Relaxed structures from a DFT study of interstitial H near the interface of SiO2 on the polar faces of 4H-SiC

They can include metastable forms and reference structures, such as a clean host or a free molecule. Learned potentials proposed many of the starting structures, and made any amorphous part.

A periodic cell (C182H17O126Si240, net moment 1 μB), relaxed in HSE06:
565
Lattice="10.6704 11.089 0 -11.524 11.089 0 -0.8096 0.6209 25.9901" pbc="T T T"
C 4.059 4.635 0.506
C 3.632 15.722 0.511
C 3.168 7.626 0.632
C -6.59 12.723 0.647
C 2.74 18.712 0.632
C 0.969 5.3 0.728
C -4.94 6.861 0.707
C 6.155 6.865 0.705
C -2.821 9.027 0.705
C 8.272 9.031 0.708
C -3.558 12.134 0.732
C 7.535 12.135 0.74
C 4.507 12.722 0.658
C 0.543 16.388 0.731
C 1.885 2.381 0.761
C -1.085 3.051 0.797
C -1.912 6.066 0.814
C 0.184 8.288 0.814
C -5.791 9.814 0.78
C 5.305 9.818 0.79
C -8.781 10.559 0.76
C 2.318 10.56 0.77
C -0.671 11.2 0.774
C 10.42 11.201 0.771
C 1.461 13.469 0.772
C -1.508 14.14 0.797
C -4.491 14.98 0.777
C 6.605 14.978 0.788
C -2.34 17.157 0.808
C -0.247 19.378 0.808
Si 2.752 5.854 1.173
Si -7.898 13.987 1.232
Si 3.201 13.986 1.243
Si 2.324 16.94 1.178
Si -6.22 8.084 1.333
Si 4.875 8.087 1.337
Si -4.061 10.323 1.268
Si 7.033 10.327 1.279
Si -4.926 13.264 1.347
Si -5.787 16.221 1.291
Si 5.309 16.218 1.3
Si 1.465 19.907 1.344
Si 0.605 3.578 1.388
Si -2.361 4.319 1.399
Si -0.226 6.583 1.444
Si -3.243 7.32 1.354
Si 1.896 8.818 1.352
Si -1.115 9.498 1.384
Si -7.063 11.041 1.357
Si 4.034 11.043 1.371
Si -10.069 11.75 1.379
Si 1.033 11.75 1.391
Si 6.169 13.264 1.361
Si 0.181 14.668 1.395
Si -2.786 15.41 1.391
Si -0.654 17.673 1.442
Si -3.671 18.411 1.352
Si -1.544 20.589 1.382
Si -1.889 12.451 1.501
Si 9.205 12.454 1.506
C 2.751 5.846 3.121
C 2.324 16.931 3.128
C -3.221 7.318 3.236
C -6.218 8.069 3.213
C 4.877 8.073 3.22
C 1.906 8.805 3.238
C -4.059 10.308 3.182
C 7.034 10.313 3.197
C -7.063 11.033 3.233
C 4.035 11.036 3.248
C -4.927 13.241 3.229
C 6.167 13.24 3.244
C -7.906 13.989 3.155
C 3.194 13.987 3.168
C -5.795 16.206 3.186
C 5.301 16.199 3.199
C -3.649 18.409 3.235
C 1.475 19.892 3.228
C 0.616 3.607 3.262
C -2.362 4.356 3.269
C -0.221 6.571 3.295
C -1.097 9.52 3.264
C -10.061 11.755 3.253
C 1.043 11.756 3.268
C -1.918 12.474 3.332
C 9.174 12.476 3.338
C 0.193 14.697 3.271
C -2.787 15.45 3.26
C -0.649 17.661 3.294
C -1.526 20.61 3.262
Si 2.336 4.131 3.81
Si 4.448 6.341 3.821
Si -4.505 8.571 3.833
Si 6.591 8.572 3.837
Si -5.348 11.513 3.843
Si -8.346 12.266 3.838
Si -6.213 14.483 3.825
Si 4.883 14.476 3.847
Si 1.915 15.215 3.825
Si 4.021 17.43 3.824
Si 0.21 1.895 3.921
Si -0.652 4.843 3.895
Si -3.66 5.594 3.857
Si 1.498 7.072 3.854
Si -1.516 7.803 3.891
Si -7.493 9.3 3.852
Si 3.607 9.307 3.869
Si 0.619 10.025 3.884
Si -2.371 10.749 3.898
Si 8.725 10.75 3.902
Si 5.744 11.517 3.866
Si 2.759 12.268 3.861
Si -0.215 12.983 3.924
Si -3.217 13.724 3.877
Si 7.871 13.722 3.894
Si -1.079 15.933 3.894
Si -4.087 16.684 3.852
Si 1.07 18.161 3.852
Si -1.944 18.893 3.89
Si 0.191 21.115 3.878
C 2.334 4.135 5.71
C -3.656 5.595 5.747
C 4.453 6.345 5.727
C 1.494 7.074 5.749
C -4.507 8.564 5.733
C 6.59 8.565 5.736
C -7.493 9.291 5.735
C -5.341 11.494 5.725
C -8.358 12.257 5.729
C -3.211 13.726 5.746
C -6.207 14.486 5.715
C 4.886 14.469 5.746
C 1.917 15.215 5.735
C -4.082 16.686 5.745
C 4.027 17.431 5.727
C 1.066 18.162 5.747
C 0.199 1.898 5.795
C -0.655 4.849 5.772
C -1.513 7.807 5.772
C 3.608 9.304 5.762
C 0.622 10.029 5.777
C -2.372 10.754 5.779
C 8.724 10.754 5.781
C 5.743 11.505 5.756
C 2.758 12.262 5.762
C -0.224 12.985 5.797
C 7.869 13.721 5.773
C -1.081 15.94 5.771
C -1.94 18.897 5.772
C 0.194 21.118 5.774
Si -7.062 11.022 6.337
Si -4.93 13.229 6.323
Si -7.914 13.984 6.336
Si 0.643 3.629 6.378
Si -2.37 4.361 6.373
Si 2.763 5.842 6.379
Si -0.215 6.578 6.371
Si -3.233 7.327 6.361
Si -6.213 8.068 6.365
Si 4.885 8.067 6.37
Si 1.908 8.798 6.39
Si -1.086 9.531 6.399
Si -4.081 10.276 6.389
Si 7.015 10.277 6.396
Si 4.038 11.026 6.391
Si -10.044 11.757 6.398
Si 1.056 11.757 6.404
Si -1.945 12.485 6.382
Si 9.152 12.484 6.386
Si 6.159 13.226 6.378
Si 3.187 13.982 6.387
Si 0.214 14.718 6.38
Si -2.796 15.449 6.369
Si -5.794 16.202 6.354
Si 5.302 16.2 6.36
Si 2.336 16.933 6.381
Si -0.642 17.668 6.37
Si -3.659 18.416 6.362
Si 1.483 19.887 6.385
Si -1.513 20.62 6.399
C -0.21 6.583 8.246
C -3.236 7.335 8.237
C -7.075 10.962 8.243
C -4.876 13.233 8.213
C -7.95 14.015 8.243
C -2.792 15.448 8.25
C -5.799 16.196 8.245
C 5.3 16.201 8.242
C -0.638 17.672 8.246
C -3.662 18.421 8.238
C 0.647 3.629 8.259
C -2.366 4.359 8.25
C 2.761 5.842 8.281
C -6.209 8.065 8.264
C 4.887 8.063 8.266
C -9.189 8.799 8.279
C 1.908 8.798 8.28
C -1.086 9.536 8.283
C -4.086 10.284 8.288
C 7.015 10.28 8.287
C 4.036 11.021 8.287
C -10.038 11.762 8.295
C 1.055 11.76 8.292
C -1.944 12.48 8.257
C 9.153 12.48 8.258
Si -6.634 12.738 8.261
C 6.156 13.215 8.259
C 3.188 13.975 8.284
C 0.219 14.718 8.257
C 2.334 16.932 8.279
C -1.51 20.626 8.283
Si -1.055 3.107 8.848
Si -1.934 6.117 8.823
Si -1.483 14.195 8.848
Si -4.529 14.948 8.841
Si 6.566 14.947 8.834
Si -2.36 17.204 8.823
Si 1.055 5.346 8.912
Si -4.933 6.832 8.886
Si -7.907 7.568 8.915
Si 3.189 7.566 8.916
Si 0.198 8.302 8.9
Si -2.801 9.048 8.903
Si -5.788 9.782 8.926
Si 5.31 9.783 8.921
Si -8.764 10.522 8.92
Si 2.334 10.523 8.915
Si -11.757 11.268 8.909
Si -0.662 11.267 8.906
Si -3.644 12.008 8.921
Si 7.45 12.007 8.915
Si 4.457 12.741 8.939
Si -9.612 13.493 8.932
Si 1.485 13.491 8.923
Si -7.491 15.697 8.925
Si 3.608 15.698 8.915
Si 0.627 16.436 8.909
Si -5.36 17.919 8.89
Si -0.226 19.39 8.899
Si -3.226 20.135 8.902
H -6.736 12.782 10.092
C -1.042 3.093 10.708
C -1.935 6.123 10.67
C -1.471 14.182 10.709
C -4.548 14.926 10.695
C 6.557 14.937 10.683
C -2.362 17.206 10.672
C 1.051 5.343 10.822
C -4.932 6.832 10.783
C -7.904 7.568 10.821
C 3.193 7.567 10.822
C 0.194 8.296 10.79
C -2.804 9.049 10.798
C -5.794 9.792 10.836
C 5.31 9.783 10.824
C -8.761 10.529 10.814
C 2.329 10.525 10.802
C -11.76 11.276 10.801
C -0.669 11.276 10.798
C -3.653 12.017 10.836
C 7.453 12.011 10.824
C -9.606 13.502 10.845
C 1.482 13.499 10.827
C -7.488 15.69 10.839
C 3.612 15.698 10.82
C 0.626 16.432 10.816
C -5.359 17.915 10.787
C -0.231 19.385 10.789
C -3.227 20.133 10.796
C 4.454 12.739 10.866
Si -2.364 4.355 11.089
Si -2.793 15.44 11.097
C -6.652 12.745 11.179
Si -5.326 5.093 11.385
Si -0.259 6.563 11.396
Si -3.216 7.301 11.386
Si -9.2 8.798 11.423
Si 1.896 8.801 11.417
Si -1.084 9.544 11.394
Si -4.079 10.283 11.447
Si 7.021 10.28 11.438
Si -10.048 11.766 11.418
Si 1.046 11.765 11.405
Si 6.18 13.253 11.448
Si -5.754 16.179 11.399
Si -0.684 17.65 11.393
Si -3.641 18.387 11.386
Si -1.509 20.632 11.394
Si -1.509 1.426 11.453
Si 0.602 3.624 11.462
Si 2.761 5.845 11.46
Si -6.198 8.059 11.467
Si 4.901 8.059 11.464
Si 4.023 10.998 11.478
Si -1.935 12.516 11.457
Si -4.888 13.264 11.529
Si 3.175 13.99 11.497
Si 0.178 14.711 11.454
Si 2.338 16.932 11.451
Si -7.086 10.965 11.563
Si -7.954 14.022 11.603
C -2.359 4.338 12.812
C -2.786 15.422 12.821
C -5.28 5.08 13.264
C -0.287 6.532 13.296
C -3.198 7.268 13.28
C -9.219 8.793 13.299
C 1.877 8.799 13.29
C -1.081 9.558 13.263
C -4.078 10.28 13.335
C 7.02 10.279 13.325
C -10.045 11.767 13.277
C 1.051 11.768 13.261
C -5.706 16.169 13.282
C -0.711 17.621 13.292
C -3.622 18.357 13.28
C -1.507 20.647 13.262
C -1.515 1.451 13.429
C 0.56 3.627 13.417
C 2.78 5.861 13.367
C -6.18 8.051 13.41
C 4.918 8.055 13.405
C 4.02 10.98 13.4
C -1.937 12.542 13.434
C -4.882 13.272 13.449
C 6.195 13.266 13.378
C 0.139 14.716 13.405
C 2.357 16.946 13.354
C -7.084 10.957 13.467
C -7.959 14.03 13.54
C 3.156 14.01 13.458
Si -0.908 4.794 13.844
Si -3.461 5.435 13.787
Si -1.503 7.814 13.843
Si -1.325 15.885 13.84
Si -3.881 16.526 13.796
Si -1.928 18.903 13.842
Si -2.743 2.881 13.87
Si -6.543 6.293 13.92
Si 4.552 6.301 13.928
Si 1.417 7.078 13.895
Si -10.481 10.043 13.888
Si 0.618 10.049 13.881
Si -2.366 10.774 13.932
Si 8.728 10.773 13.927
Si -3.152 13.975 13.905
Si 0.994 18.156 13.894
Si 0.221 1.873 13.998
Si -4.434 8.523 13.961
Si 6.664 8.525 13.957
Si 3.554 9.217 14.031
Si -5.35 11.51 14.001
Si 5.743 11.518 13.963
Si -8.369 12.234 14.002
Si 2.735 12.236 13.958
Si -0.199 12.963 13.989
Si -6.171 14.512 14.003
Si 4.922 14.502 13.956
Si 1.82 15.284 14.037
Si 2.228 4.21 14.077
Si -7.547 9.199 14.063
C -2.382 4.407 15.128
C -2.782 15.51 15.14
H 1.255 7.157 15.342
H 0.836 18.217 15.342
O -6.312 6.153 15.548
O -1.56 7.942 15.473
O -10.438 10.207 15.533
O 0.668 10.219 15.525
O -1.985 19.031 15.472
O 4.783 6.174 15.557
O -4.107 8.557 15.59
O 6.992 8.559 15.587
O 3.321 8.944 15.648
O -2.362 10.509 15.561
O 8.734 10.509 15.557
O -5.458 11.509 15.614
O 5.637 11.533 15.58
O -8.586 12.108 15.626
O 2.525 12.118 15.587
O 0.002 12.752 15.649
O -5.998 14.741 15.627
O 5.087 14.715 15.586
O 0.416 1.652 15.659
O 1.943 4.515 15.682
O -7.786 8.91 15.671
O 1.562 15.572 15.653
Si -2.612 8.998 16.125
Si -3.037 20.088 16.122
H -2.401 4.447 16.213
Si -10.015 11.623 16.233
Si 1.101 11.637 16.215
H -2.791 15.56 16.224
Si -6.353 16.027 16.54
Si 4.752 15.996 16.516
H -0.711 1.772 17.088
Si 2.375 5.157 17.112
O 2.423 6.77 17.099
Si -8.032 8.231 17.135
Si 3.068 8.259 17.111
Si 5.786 11.841 17.144
H -1.13 12.868 17.087
Si 1.967 16.211 17.094
O 2.007 17.825 17.108
Si -5.307 11.835 17.172
O -4.078 12.863 17.335
O 7.016 12.866 17.327
O 3.446 15.646 17.399
O -7.669 15.677 17.407
O -4.837 5.275 17.651
O -2.357 8.941 17.692
O 4.453 12.556 17.739
O -5.279 16.395 17.682
O -2.779 20.03 17.69
O -6.574 8.184 17.816
O 4.525 8.193 17.792
O -9.897 11.48 17.832
O 1.217 11.504 17.816
O -6.641 12.555 17.757
O -1.088 1.552 17.948
O -5.037 10.407 17.898
O 6.055 10.411 17.866
O -1.508 12.651 17.948
O -9.029 9.086 18.08
O 2.079 9.116 18.061
O 1.492 4.61 18.349
O 1.073 15.659 18.322
Si 8.172 13.248 18.388
Si -2.92 13.253 18.389
O -2.393 3.78 18.513
O -2.824 14.875 18.512
Si 5.564 9.074 18.641
O -2.159 6.48 18.713
Si -5.532 9.067 18.663
O -2.591 17.57 18.717
Si -2.716 7.987 18.94
Si -9.633 10.311 18.95
Si 1.472 10.334 18.936
Si -3.147 19.078 18.937
O -4.757 19.166 19.044
O -4.326 8.072 19.061
Si 4.121 13.306 19.14
Si -5.231 5.037 19.246
Si -6.986 13.311 19.151
O -8.547 13.701 19.272
O 2.56 13.689 19.283
Si -5.662 16.135 19.274
O -6.06 14.582 19.423
O 5.047 14.574 19.414
Si -2.414 5.074 19.488
Si -2.84 16.164 19.493
Si 1.876 3.717 19.66
H -6.282 5.934 19.717
O 0.064 10.029 19.654
Si 1.453 14.793 19.652
O -0.37 21.099 19.667
O 7.742 12.548 19.782
O -3.348 12.554 19.784
H -6.708 17.028 19.762
O -6.251 9.553 20.01
O 4.847 9.554 19.99
O -3.89 5.23 20.132
O -4.312 16.316 20.149
O 0.522 3.011 20.195
O -8.599 10.658 20.169
O 2.503 10.673 20.159
O 0.099 14.091 20.194
O -2.049 8.597 20.262
O -6.583 12.256 20.295
O 4.537 12.25 20.279
O -2.492 19.685 20.267
O -1.741 15.939 20.646
O -1.323 4.853 20.651
Si -7.053 10.768 20.682
Si 4.052 10.77 20.669
Si -1.007 9.692 20.815
Si -1.446 20.774 20.825
O 2.434 4.653 20.887
O 2.005 15.746 20.87
Si -0.522 3.601 21.296
O -1.851 10.978 21.313
O 9.239 10.977 21.318
Si -2.849 12.255 21.283
Si 8.241 12.254 21.282
Si -0.942 14.687 21.294
O -1.562 2.461 21.737
O -1.983 13.55 21.741
O 1.052 6.697 21.764
O 0.63 17.786 21.761
O -0.237 9.015 22.068
O -0.676 20.097 22.079
Si 1.65 5.247 22.181
O -6.585 10.688 22.231
O 4.514 10.686 22.22
O -4.175 12.026 22.205
O 6.917 12.028 22.207
Si 1.23 16.335 22.173
O 0.407 4.221 22.491
O -0.011 15.307 22.487
Si 0.196 7.637 22.764
Si -0.231 18.718 22.765
Si -5.471 11.533 23.068
Si 5.62 11.53 23.066
O -1.124 6.795 23.223
O -1.547 17.871 23.218
O 2.529 5.503 23.515
O 2.111 16.584 23.507
O -6.292 12.667 23.842
O 4.795 12.659 23.843
O 1.147 7.926 24.047
O 0.721 19.002 24.048
O -2.267 4.463 24.124
O -2.689 15.549 24.124
O -7.415 14.791 24.231
O 3.693 14.789 24.241
O -1.345 2.034 24.334
O -6.022 5.995 24.322
O -7.163 8.185 24.283
O -4.423 8.249 24.295
O 3.933 8.187 24.279
O -8.724 10.112 24.341
O 2.385 10.121 24.349
O -4.928 10.655 24.298
O 6.163 10.653 24.296
O 0.002 11.246 24.349
O -11.101 11.255 24.344
O -1.756 13.122 24.337
O -6.451 17.085 24.32
O -4.849 19.338 24.296
O -2.384 10.379 24.352
O -8.893 12.666 24.37
O 2.199 12.675 24.384
O -2.816 21.468 24.352
Si -1.507 5.878 24.489
Si -1.93 16.964 24.49
Si -7.847 16.266 24.613
Si 3.253 16.264 24.614
Si -5.78 7.516 24.832
Si 5.316 7.518 24.83
Si -8.659 8.56 24.774
Si 2.44 8.567 24.775
Si -3.78 9.674 24.843
Si 7.312 9.677 24.844
Si -7.445 13.295 24.754
Si 3.653 13.294 24.764
Si -9.601 11.322 24.91
Si 1.501 11.324 24.919
Si -1.461 11.628 24.904
Si 9.628 11.631 24.9
Si -2.303 3.123 25.066
Si -2.72 14.21 25.065
O -0.099 5.668 25.308
O -4.068 13.231 25.349
O -0.524 16.754 25.311
O -2.543 6.764 25.372
O 7.018 13.233 25.356
O -2.966 17.856 25.367
H 0.991 3.012 25.657
H -0.644 8.863 25.71
H -6.631 10.443 25.678
H 4.465 10.451 25.688
H 0.569 14.099 25.668
H -5.268 15.59 25.673
H 5.825 15.586 25.684
H -1.081 19.952 25.704
